Relaxed structures from a DFT study of a Si vacancy near the interface of SiO2 on the polar faces of 4H-SiC

They can include metastable forms and reference structures, such as a clean host or a free molecule. Learned potentials proposed many of the starting structures, and made any amorphous part.

A periodic cell (C91H8O63Si119, charge +1, net moment 1 μB), relaxed in r2SCAN:
281
Lattice="11.0972 0 0 -0.4268 11.089 0 -0.8096 0.6209 25.9901" pbc="T T T"
C 4.059 4.629 0.464
C 4.928 1.627 0.638
C 3.169 7.625 0.586
C 7.953 1.042 0.74
C 1.88 2.381 0.747
C 0.975 5.301 0.708
C 6.165 6.862 0.659
C 8.275 9.027 0.689
C 2.315 10.558 0.741
C 10.846 0.114 0.755
C 10.007 3.055 0.789
C 7.023 3.895 0.776
C 9.189 6.069 0.808
C 0.183 8.29 0.787
C 5.299 9.801 0.779
Si 2.769 5.855 1.119
Si 3.623 2.895 1.206
Si 6.585 2.18 1.34
Si 5.719 5.144 1.251
Si 7.855 7.321 1.327
Si 4.872 8.057 1.292
Si 1.898 8.815 1.313
Si 7.026 10.313 1.256
Si 4.03 11.03 1.346
Si 1.456 0.659 1.362
Si 0.606 3.585 1.369
Si 8.728 4.324 1.38
Si -0.214 6.586 1.418
Si 9.982 9.5 1.36
Si 9.629 1.366 1.488
C 3.616 2.882 3.148
C 2.944 5.892 3.102
C 1.468 0.666 3.249
C 6.569 2.188 3.234
C 5.576 5.249 3.168
C 7.888 7.319 3.22
C 4.829 7.861 3.194
C 1.907 8.801 3.213
C 10.001 9.52 3.248
C 7.003 10.288 3.188
C 4.04 10.987 3.234
C 9.594 1.392 3.328
C 0.64 3.639 3.255
C 8.696 4.378 3.26
C -0.17 6.567 3.278
C 4.444 6.331 3.352
Si 6.157 0.434 3.848
Si 3.188 1.154 3.842
Si 5.269 3.449 3.82
Si 2.395 4.159 3.798
Si 7.369 5.629 3.832
Si 1.576 7.064 3.827
Si 6.555 8.508 3.814
Si 3.615 9.225 3.841
Si 0.219 1.906 3.907
Si 8.284 2.645 3.878
Si 10.439 4.856 3.877
Si 9.605 7.8 3.872
Si 0.621 10.023 3.866
Si 8.714 10.739 3.887
C 6.165 0.427 5.746
C 5.289 3.424 5.735
C 2.381 4.15 5.725
C 7.394 5.62 5.737
C 1.554 7.067 5.738
C 6.569 8.532 5.729
C 3.19 1.161 5.753
C 0.21 1.906 5.786
C 8.291 2.639 5.763
C 10.435 4.857 5.761
C 9.6 7.801 5.762
C 3.617 9.256 5.751
C 0.628 10.025 5.767
C 8.718 10.747 5.772
Si 1.483 0.667 6.401
Si 9.579 1.398 6.38
Si 6.586 2.152 6.376
Si 3.613 2.885 6.393
Si 0.641 3.641 6.378
Si 8.714 4.363 6.37
Si 5.727 5.111 6.426
Si 2.774 5.841 6.444
Si -0.199 6.571 6.371
Si 7.875 7.329 6.369
Si 4.894 8.084 6.443
Si 1.91 8.798 6.397
Si 10.014 9.531 6.397
Si 7.007 10.281 6.394
Si 4.046 11.017 6.391
C 8.728 4.366 8.245
C -0.202 6.585 8.245
C 7.866 7.336 8.242
C 1.481 0.672 8.29
C 9.578 1.395 8.252
C 6.578 2.134 8.257
C 3.615 2.887 8.29
C 0.649 3.635 8.255
C 5.721 5.121 8.278
C 2.773 5.845 8.309
C 4.889 8.059 8.3
C 1.912 8.797 8.284
C 10.014 9.538 8.28
C 7.013 10.28 8.284
C 4.036 11.017 8.286
Si 9.169 6.119 8.836
Si 7.876 0.922 8.919
Si 4.883 1.652 8.949
Si 1.909 2.401 8.934
Si 10.04 3.11 8.853
Si 7.001 3.855 8.854
Si 1.048 5.347 8.927
Si 6.179 6.836 8.925
Si 0.199 8.306 8.912
Si 8.302 9.051 8.913
Si 5.314 9.797 8.942
Si 2.331 10.526 8.926
Si -0.663 11.27 8.914
Si 4.034 4.599 8.955
Si 3.185 7.574 8.952
C 10.052 3.1 10.713
C 6.987 3.852 10.699
C 9.166 6.123 10.682
C 7.879 0.926 10.828
C 1.908 2.412 10.836
C 4.04 4.61 10.846
C 1.054 5.346 10.831
C 6.17 6.833 10.807
C 3.194 7.571 10.843
C 0.195 8.299 10.799
C 8.297 9.049 10.805
C 5.311 9.787 10.838
C 2.328 10.527 10.811
C -0.667 11.278 10.803
C 4.881 1.652 10.874
Si 8.736 4.359 11.119
Si 1.472 0.678 11.424
Si 5.775 5.094 11.417
Si -0.256 6.566 11.417
Si 7.888 7.304 11.411
Si 1.895 8.805 11.441
Si 10.015 9.548 11.412
Si 9.588 1.429 11.465
Si 6.607 2.164 11.468
Si 3.601 2.9 11.521
Si 0.604 3.623 11.472
Si 2.765 5.846 11.481
Si 4.904 8.065 11.491
Si 7.024 10.284 11.457
Si 4.021 11.001 11.496
C 8.74 4.342 12.842
C 1.477 0.68 13.277
C 5.817 5.082 13.29
C -0.284 6.537 13.315
C 7.904 7.274 13.303
C 1.877 8.8 13.31
C 10.017 9.562 13.279
C 7.022 10.283 13.341
C 9.585 1.456 13.44
C 6.62 2.178 13.397
C 0.565 3.628 13.42
C 2.784 5.861 13.379
C 4.92 8.057 13.425
C 4.019 10.982 13.412
C 3.583 2.921 13.476
Si 7.639 5.441 13.822
Si 8.357 2.881 13.901
Si 10.197 4.795 13.872
Si 4.555 6.301 13.949
Si 1.421 7.077 13.92
Si 9.598 7.82 13.871
Si 0.617 10.05 13.906
Si 8.73 10.781 13.949
Si 6.168 0.429 13.982
Si 3.163 1.148 13.98
Si 0.227 1.876 14.01
Si 5.348 3.413 13.985
Si 6.664 8.531 13.986
Si 2.246 4.196 14.062
Si 3.555 9.218 14.055
C 8.721 4.409 15.167
H 1.258 7.152 15.365
O 9.541 7.956 15.5
O 0.669 10.218 15.549
O 6.049 0.431 15.594
O 2.958 1.028 15.609
O 5.51 3.624 15.614
O 4.792 6.162 15.574
O 6.991 8.57 15.615
O 8.735 10.527 15.579
O 0.432 1.665 15.667
O 1.986 4.479 15.673
O 3.322 8.939 15.666
Si 1.532 0.55 16.243
Si 8.488 9.017 16.156
H 8.702 4.449 16.253
Si 5.181 4.911 16.546
H 10.4 1.757 17.116
Si 2.389 5.128 17.116
O 2.434 6.744 17.107
Si 3.074 8.24 17.13
Si 6.218 0.742 17.159
O 7.445 1.781 17.312
O 3.87 4.563 17.424
O 6.271 5.279 17.673
O 8.755 8.966 17.721
O 4.882 1.446 17.761
O 4.54 8.17 17.793
O 1.224 11.508 17.841
O 6.081 10.397 17.87
O 10.007 1.52 17.967
O 2.086 9.105 18.075
O 1.484 4.567 18.332
Si 8.597 2.152 18.387
O 8.719 3.774 18.51
Si 5.576 9.059 18.643
O 8.947 6.48 18.698
Si 8.387 7.983 18.95
Si 1.472 10.324 18.951
O 6.775 8.059 19.053
Si 4.552 2.208 19.159
O 2.987 2.59 19.281
Si 5.882 5.034 19.272
O 5.485 3.478 19.424
Si 8.702 5.074 19.482
O 0.051 10.016 19.644
Si 1.873 3.687 19.654
H 4.832 5.929 19.745
O 8.139 1.458 19.778
O 4.844 9.549 19.983
O 7.232 5.224 20.146
O 0.521 2.979 20.202
O 2.495 10.662 20.183
O 4.96 1.157 20.309
O 9.042 8.58 20.288
O 9.805 4.864 20.637
Si 4.049 10.756 20.678
Si 10.082 9.696 20.814
O 2.426 4.644 20.87
Si 8.657 1.167 21.275
Si -0.523 3.595 21.292
O 9.242 10.989 21.306
O 9.51 2.475 21.732
O 1.044 6.699 21.734
O -0.231 9.038 22.073
O 7.344 0.924 22.215
Si 1.641 5.248 22.158
O 4.515 10.65 22.23
O 0.402 4.22 22.494
Si 0.191 7.642 22.736
Si 5.617 11.512 23.063
O 9.963 6.801 23.192
O 2.531 5.512 23.486
O 5.216 1.557 23.831
O 1.145 7.916 24.025
O 8.817 4.472 24.106
O 4.125 3.697 24.21
O 3.944 8.191 24.238
O 9.758 2.045 24.32
O 5.085 5.992 24.28
O 6.694 8.245 24.253
O 2.386 10.126 24.311
O 8.708 10.383 24.324
O 6.154 10.65 24.313
O -0.006 11.248 24.323
O 2.613 1.596 24.361
Si 9.594 5.883 24.459
Si 3.684 5.175 24.57
Si 4.074 2.203 24.737
Si 2.445 8.567 24.726
Si 5.33 7.517 24.779
Si 7.319 9.671 24.82
Si 1.496 11.325 24.884
Si 9.627 11.635 24.875
Si 8.787 3.131 25.045
O 7.435 2.147 25.332
O -0.087 5.655 25.27
O 8.571 6.782 25.354
H 0.984 3.014 25.641
H 6.239 4.51 25.67
H -0.65 8.863 25.682
H 4.456 10.42 25.675

A periodic cell (C91H8O63Si119, charge -1, net moment 1 μB), relaxed in r2SCAN:
281
Lattice="11.0972 0 0 -0.4268 11.089 0 -0.8096 0.6209 25.9901" pbc="T T T"
C 4.063 4.621 0.468
C 4.932 1.621 0.641
C 3.176 7.613 0.6
C 7.956 1.032 0.739
C 0.983 5.291 0.702
C 6.171 6.853 0.663
C 8.28 9.019 0.694
C 10.85 0.106 0.761
C 1.885 2.371 0.752
C 10.01 3.049 0.784
C 7.029 3.885 0.758
C 9.192 6.062 0.815
C 0.191 8.282 0.798
C 5.302 9.792 0.772
C 2.32 10.547 0.752
Si 3.626 2.893 1.222
Si 2.775 5.841 1.157
Si 6.591 2.178 1.342
Si 5.723 5.136 1.277
Si 7.854 7.311 1.343
Si 4.88 8.042 1.33
Si 1.91 8.799 1.336
Si 7.025 10.306 1.266
Si 1.463 0.651 1.376
Si 0.61 3.578 1.373
Si 8.725 4.318 1.386
Si -0.205 6.573 1.428
Si 9.987 9.489 1.373
Si 4.04 11.019 1.356
Si 9.629 1.361 1.493
C 2.941 5.872 3.1
C 6.573 2.178 3.229
C 3.619 2.879 3.152
C 5.59 5.228 3.152
C 7.886 7.311 3.227
C 4.844 7.863 3.2
C 1.924 8.782 3.228
C 7.011 10.287 3.187
C 4.046 10.982 3.238
C 1.472 0.653 3.257
C 9.595 1.387 3.329
C 0.633 3.625 3.25
C 8.697 4.372 3.261
C -0.166 6.558 3.284
C 10.008 9.51 3.256
C 4.447 6.311 3.415
Si 6.163 0.431 3.849
Si 3.197 1.151 3.847
Si 5.281 3.455 3.831
Si 2.385 4.156 3.807
Si 7.347 5.614 3.845
Si 1.599 7.029 3.845
Si 6.552 8.512 3.828
Si 0.22 1.897 3.909
Si 8.28 2.644 3.88
Si 10.437 4.847 3.878
Si 9.606 7.784 3.878
Si 3.645 9.209 3.86
Si 0.637 10.002 3.874
Si 8.719 10.735 3.89
C 6.171 0.436 5.749
C 5.275 3.433 5.735
C 2.334 4.093 5.724
C 7.333 5.633 5.742
C 6.625 8.583 5.733
C 3.193 1.142 5.758
C 0.202 1.888 5.789
C 8.284 2.644 5.764
C 10.418 4.85 5.763
C 1.612 7.024 5.752
C 9.618 7.788 5.768
C 3.648 9.245 5.765
C 0.645 10 5.775
C 8.736 10.756 5.776
Si 1.487 0.652 6.394
Si 9.576 1.402 6.374
Si 6.563 2.179 6.363
Si 3.607 2.877 6.376
Si 0.628 3.627 6.368
Si 8.668 4.386 6.358
Si 5.513 5.242 6.384
Si 2.898 5.75 6.424
Si -0.162 6.557 6.363
Si 7.869 7.327 6.357
Si 4.963 8.043 6.432
Si 1.948 8.763 6.39
Si 10.024 9.521 6.391
Si 7.021 10.294 6.386
Si 4.055 10.998 6.384
C 8.716 4.373 8.244
C -0.202 6.583 8.247
C 7.863 7.341 8.245
C 1.479 0.669 8.292
C 9.574 1.401 8.254
C 6.571 2.146 8.256
C 3.608 2.888 8.292
C 0.64 3.633 8.257
C 5.702 5.137 8.275
C 2.763 5.838 8.324
C 4.898 8.085 8.324
C 1.917 8.793 8.289
C 10.015 9.537 8.283
C 7.016 10.292 8.288
C 4.037 11.022 8.29
Si 10.031 3.119 8.841
Si 6.975 3.881 8.83
Si 9.164 6.125 8.824
Si 7.869 0.933 8.908
Si 4.877 1.658 8.936
Si 1.906 2.403 8.922
Si 4.029 4.609 8.949
Si 1.054 5.349 8.917
Si 6.166 6.84 8.914
Si 3.195 7.566 8.937
Si 0.205 8.303 8.902
Si 8.298 9.055 8.903
Si 5.313 9.801 8.94
Si 2.334 10.523 8.916
Si -0.666 11.271 8.903
C 10.045 3.105 10.711
C 6.979 3.859 10.693
C 9.162 6.128 10.681
C 7.875 0.933 10.828
C 1.903 2.414 10.838
C 1.047 5.347 10.835
C 6.169 6.838 10.814
C 3.194 7.572 10.846
C 0.194 8.301 10.8
C 8.295 9.054 10.806
C 5.312 9.799 10.848
C 2.327 10.529 10.813
C -0.67 11.281 10.803
C 4.877 1.657 10.876
C 4.035 4.61 10.856
Si 8.727 4.364 11.107
Si 1.47 0.68 11.416
Si 5.769 5.099 11.408
Si -0.259 6.567 11.406
Si 7.884 7.308 11.402
Si 1.896 8.805 11.431
Si 10.013 9.55 11.403
Si 9.584 1.434 11.451
Si 6.602 2.173 11.454
Si 3.596 2.903 11.512
Si 0.599 3.627 11.461
Si 2.761 5.848 11.472
Si 4.903 8.07 11.48
Si 7.021 10.291 11.451
Si 4.02 11.007 11.49
C 8.735 4.347 12.836
C 1.474 0.682 13.279
C 5.814 5.086 13.293
C -0.287 6.541 13.315
C 7.902 7.279 13.304
C 1.875 8.803 13.31
C 10.014 9.566 13.279
C 7.021 10.288 13.344
C 9.582 1.46 13.44
C 6.617 2.183 13.395
C 0.561 3.63 13.422
C 2.779 5.865 13.383
C 4.918 8.062 13.429
C 4.016 10.987 13.417
C 3.579 2.923 13.48
Si 7.635 5.445 13.815
Si 8.353 2.886 13.891
Si 10.193 4.799 13.863
Si 4.551 6.305 13.942
Si 1.417 7.08 13.914
Si 9.596 7.823 13.865
Si 0.615 10.051 13.899
Si 8.729 10.786 13.943
Si 6.167 0.434 13.974
Si 3.16 1.152 13.978
Si 0.222 1.88 14.003
Si 5.345 3.417 13.978
Si 6.662 8.535 13.981
Si 3.553 9.223 14.047
Si 2.243 4.199 14.055
C 8.719 4.411 15.162
H 1.251 7.157 15.361
O 9.54 7.959 15.499
O 0.665 10.217 15.55
O 6.052 0.436 15.593
O 2.953 1.031 15.613
O 5.504 3.624 15.615
O 4.784 6.167 15.576
O 6.988 8.575 15.617
O 8.736 10.532 15.58
O 0.424 1.665 15.67
O 1.989 4.479 15.676
O 3.32 8.949 15.669
Si 8.488 9.02 16.147
Si 1.526 0.55 16.236
H 8.7 4.45 16.249
Si 5.179 4.914 16.538
H 10.388 1.751 17.09
Si 2.392 5.132 17.111
O 2.435 6.749 17.114
Si 3.073 8.245 17.123
Si 6.213 0.75 17.153
O 7.437 1.789 17.322
O 3.873 4.571 17.43
O 6.269 5.281 17.67
O 8.752 8.968 17.717
O 4.876 1.455 17.754
O 4.538 8.175 17.793
O 1.219 11.506 17.839
O 6.074 10.408 17.875
O 10.006 1.531 17.952
O 2.087 9.105 18.08
O 1.486 4.576 18.331
Si 8.598 2.154 18.389
O 8.715 3.776 18.521
Si 5.571 9.067 18.642
O 8.941 6.483 18.703
Si 8.385 7.99 18.948
Si 1.471 10.326 18.951
O 6.773 8.067 19.053
Si 4.546 2.213 19.153
O 2.982 2.596 19.28
Si 5.877 5.037 19.265
O 5.48 3.481 19.422
Si 8.697 5.077 19.489
O 0.054 10.014 19.649
Si 1.87 3.697 19.655
H 4.828 5.933 19.741
O 8.152 1.449 19.777
O 4.837 9.552 19.982
O 7.223 5.229 20.145
O 0.516 2.989 20.194
O 2.494 10.669 20.181
O 4.959 1.16 20.299
O 9.04 8.587 20.284
O 9.8 4.868 20.643
Si 4.049 10.762 20.684
Si 10.086 9.691 20.825
O 2.426 4.649 20.87
Si 8.659 1.165 21.282
Si -0.522 3.6 21.298
O 9.248 10.988 21.307
O 9.511 2.477 21.724
O 1.038 6.693 21.739
O -0.231 9.024 22.074
O 7.34 0.926 22.204
Si 1.649 5.249 22.172
O 4.519 10.659 22.228
O 0.41 4.213 22.491
Si 0.19 7.63 22.757
Si 5.62 11.517 23.077
O 9.955 6.794 23.191
O 2.541 5.511 23.487
O 5.217 1.566 23.828
O 1.15 7.905 24.031
O 8.823 4.455 24.091
O 4.104 3.689 24.2
O 3.943 8.181 24.238
O 9.762 2.033 24.315
O 5.084 5.986 24.274
O 6.686 8.245 24.25
O 2.377 10.107 24.313
O 8.71 10.378 24.324
O 6.165 10.646 24.305
O -0.002 11.241 24.328
O 2.623 1.573 24.359
Si 9.586 5.871 24.466
Si 3.687 5.169 24.594
Si 4.072 2.2 24.753
Si 5.328 7.507 24.797
Si 2.45 8.553 24.755
Si 7.322 9.662 24.834
Si 1.499 11.309 24.903
Si 9.632 11.627 24.89
Si 8.792 3.121 25.05
O 7.446 2.129 25.323
O -0.093 5.646 25.256
O 8.557 6.765 25.352
H 0.989 3 25.647
H 6.258 4.493 25.653
H -0.638 8.858 25.693
H 4.456 10.419 25.67

A periodic cell (C91H8O63Si119), relaxed in r2SCAN:
281
Lattice="11.0972 0 0 -0.4268 11.089 0 -0.8096 0.6209 25.9901" pbc="T T T"
C 4.049 4.618 0.467
C 4.92 1.614 0.643
C 3.16 7.612 0.596
C 7.939 1.03 0.744
C 1.871 2.37 0.747
C 0.961 5.288 0.692
C 6.152 6.851 0.67
C 8.265 9.018 0.695
C 2.307 10.547 0.747
C 10.837 0.105 0.758
C 9.993 3.046 0.782
C 7.009 3.885 0.775
C 9.174 6.06 0.805
C 0.174 8.282 0.79
C 5.287 9.782 0.789
Si 2.751 5.839 1.127
Si 3.614 2.886 1.215
Si 6.574 2.173 1.349
Si 5.703 5.135 1.275
Si 7.841 7.311 1.336
Si 4.859 8.034 1.33
Si 1.892 8.802 1.325
Si 7.012 10.302 1.268
Si 1.449 0.65 1.369
Si 0.593 3.575 1.363
Si 8.712 4.316 1.381
Si -0.226 6.573 1.412
Si 9.973 9.49 1.367
Si 4.024 11.015 1.357
Si 9.616 1.358 1.49
C 3.607 2.874 3.15
C 2.916 5.87 3.078
C 6.559 2.179 3.24
C 0.619 3.624 3.246
C 5.559 5.233 3.173
C 7.875 7.31 3.224
C 4.814 7.841 3.226
C 1.904 8.786 3.22
C 6.995 10.278 3.193
C 4.033 10.974 3.244
C 1.462 0.655 3.252
C 9.583 1.384 3.328
C 8.684 4.371 3.257
C -0.188 6.557 3.27
C 9.995 9.512 3.252
C 4.394 6.291 3.415
Si 3.186 1.147 3.846
Si 5.263 3.451 3.835
Si 2.37 4.149 3.788
Si 7.348 5.618 3.836
Si 1.563 7.039 3.817
Si 6.54 8.498 3.831
Si 6.151 0.428 3.855
Si 0.21 1.896 3.905
Si 8.273 2.64 3.88
Si 10.427 4.848 3.871
Si 9.595 7.79 3.872
Si 3.618 9.202 3.865
Si 0.621 10.009 3.869
Si 8.707 10.732 3.89
C 5.282 3.463 5.742
C 2.359 4.119 5.71
C 7.398 5.63 5.74
C 1.555 7.058 5.727
C 6.606 8.564 5.739
C 6.167 0.437 5.753
C 3.198 1.151 5.757
C 0.207 1.897 5.783
C 8.289 2.643 5.764
C 10.432 4.853 5.756
C 9.61 7.802 5.761
C 3.645 9.224 5.768
C 0.641 10.016 5.77
C 8.729 10.754 5.776
Si 1.49 0.663 6.396
Si 9.579 1.401 6.377
Si 6.574 2.178 6.372
Si 3.617 2.887 6.383
Si 0.637 3.633 6.364
Si 8.705 4.373 6.365
Si 5.685 5.232 6.415
Si 2.801 5.819 6.367
Si -0.191 6.569 6.358
Si 7.883 7.337 6.364
Si 1.932 8.782 6.391
Si 10.023 9.531 6.393
Si 7.016 10.292 6.395
Si 4.056 10.996 6.392
Si 4.962 8.023 6.465
C 0.655 3.637 8.247
C 8.732 4.372 8.245
C -0.194 6.588 8.238
C 7.875 7.343 8.245
C 1.487 0.674 8.289
C 9.584 1.402 8.253
C 6.582 2.144 8.258
C 3.619 2.892 8.287
C 5.728 5.132 8.283
C 2.794 5.85 8.269
C 4.908 8.084 8.333
C 1.921 8.798 8.284
C 10.022 9.541 8.281
C 7.022 10.291 8.291
C 4.044 11.022 8.291
Si 10.045 3.118 8.845
Si 6.999 3.869 8.845
Si 9.176 6.125 8.829
Si 7.881 0.932 8.914
Si 4.887 1.659 8.942
Si 1.916 2.405 8.923
Si 4.045 4.609 8.939
Si 1.067 5.353 8.9
Si 6.184 6.845 8.93
Si 3.203 7.577 8.937
Si 0.21 8.309 8.903
Si 8.308 9.058 8.91
Si 5.322 9.805 8.949
Si 2.34 10.528 8.92
Si -0.657 11.274 8.907
C 10.06 3.107 10.71
C 6.994 3.858 10.698
C 9.175 6.129 10.68
C 7.886 0.934 10.829
C 1.915 2.417 10.832
C 4.047 4.617 10.841
C 1.067 5.352 10.817
C 6.182 6.84 10.817
C 3.203 7.574 10.838
C 0.203 8.304 10.796
C 8.305 9.056 10.807
C 5.321 9.8 10.849
C 2.336 10.531 10.81
C -0.66 11.283 10.802
C 4.888 1.659 10.874
Si 8.743 4.364 11.113
Si 1.48 0.683 11.417
Si 5.783 5.1 11.411
Si -0.245 6.57 11.404
Si 7.898 7.31 11.409
Si 1.905 8.808 11.432
Si 10.023 9.553 11.406
Si 9.596 1.436 11.457
Si 6.614 2.173 11.461
Si 3.608 2.907 11.511
Si 0.613 3.63 11.459
Si 2.774 5.852 11.471
Si 4.913 8.072 11.485
Si 7.032 10.292 11.457
Si 4.029 11.009 11.494
C 8.748 4.347 12.838
C 1.485 0.685 13.275
C 5.824 5.087 13.291
C -0.274 6.541 13.308
C 7.914 7.279 13.304
C 1.886 8.805 13.306
C 10.026 9.567 13.277
C 7.032 10.289 13.345
C 9.593 1.461 13.439
C 6.628 2.184 13.397
C 0.574 3.634 13.414
C 2.791 5.866 13.376
C 4.928 8.063 13.427
C 4.025 10.989 13.415
C 3.59 2.927 13.474
Si 7.647 5.446 13.818
Si 8.365 2.887 13.896
Si 10.205 4.8 13.864
Si 4.562 6.306 13.944
Si 1.429 7.081 13.912
Si 9.609 7.824 13.866
Si 0.626 10.054 13.899
Si 8.74 10.787 13.947
Si 6.176 0.434 13.979
Si 3.17 1.155 13.978
Si 0.234 1.882 14.003
Si 5.355 3.418 13.98
Si 6.673 8.536 13.983
Si 2.254 4.201 14.054
Si 3.563 9.224 14.05
C 8.731 4.413 15.164
H 1.263 7.156 15.358
O 9.554 7.959 15.498
O 0.677 10.222 15.546
O 6.055 0.435 15.594
O 2.962 1.037 15.61
O 5.513 3.625 15.614
O 4.793 6.166 15.574
O 7.001 8.573 15.616
O 8.747 10.53 15.58
O 0.436 1.67 15.665
O 1.993 4.482 15.67
O 3.326 8.946 15.666
Si 1.536 0.554 16.238
Si 8.499 9.019 16.151
H 8.713 4.453 16.25
Si 5.184 4.914 16.541
H 10.396 1.756 17.105
Si 2.394 5.13 17.11
O 2.438 6.747 17.108
Si 3.076 8.244 17.125
Si 6.218 0.746 17.157
O 7.444 1.785 17.317
O 3.875 4.567 17.424
O 6.273 5.28 17.672
O 8.762 8.964 17.718
O 4.881 1.451 17.758
O 4.541 8.172 17.791
O 1.224 11.508 17.838
O 6.08 10.403 17.872
O 10.008 1.524 17.96
O 2.087 9.105 18.075
O 1.488 4.57 18.328
Si 8.599 2.15 18.389
O 8.718 3.772 18.518
Si 5.576 9.063 18.64
O 8.946 6.479 18.7
Si 8.39 7.985 18.947
Si 1.472 10.325 18.949
O 6.778 8.063 19.048
Si 4.55 2.21 19.157
O 2.986 2.593 19.28
Si 5.88 5.035 19.269
O 5.483 3.48 19.424
Si 8.7 5.074 19.486
O 0.054 10.016 19.647
Si 1.871 3.692 19.652
H 4.83 5.931 19.742
O 8.145 1.447 19.776
O 4.843 9.549 19.98
O 7.228 5.227 20.145
O 0.517 2.983 20.193
O 2.496 10.664 20.179
O 4.96 1.157 20.304
O 9.043 8.581 20.284
O 9.802 4.864 20.641
Si 4.05 10.757 20.679
Si 10.085 9.691 20.819
O 2.423 4.645 20.87
Si 8.656 1.161 21.279
Si -0.524 3.593 21.292
O 9.244 10.984 21.309
O 9.509 2.472 21.725
O 1.034 6.69 21.741
O -0.232 9.026 22.074
O 7.34 0.921 22.211
Si 1.641 5.243 22.166
O 4.515 10.649 22.227
O 0.403 4.208 22.492
Si 0.181 7.629 22.749
Si 5.614 11.51 23.07
O 9.944 6.793 23.185
O 2.531 5.503 23.489
O 5.207 1.556 23.826
O 1.134 7.902 24.035
O 8.798 4.456 24.093
O 4.112 3.687 24.21
O 3.93 8.18 24.241
O 9.737 2.03 24.315
O 5.076 5.984 24.283
O 6.674 8.242 24.26
O 2.367 10.11 24.312
O 8.7 10.371 24.328
O 6.151 10.647 24.313
O -0.015 11.246 24.326
O 2.611 1.579 24.361
Si 9.569 5.87 24.453
Si 3.679 5.165 24.585
Si 4.067 2.193 24.747
Si 2.435 8.554 24.744
Si 5.314 7.507 24.796
Si 7.309 9.662 24.831
Si 1.487 11.313 24.894
Si 9.617 11.626 24.883
Si 8.769 3.119 25.045
O 7.419 2.134 25.331
O -0.112 5.637 25.252
O 8.546 6.767 25.346
H 0.978 3 25.642
H 6.225 4.498 25.669
H -0.655 8.862 25.684
H 4.441 10.394 25.686
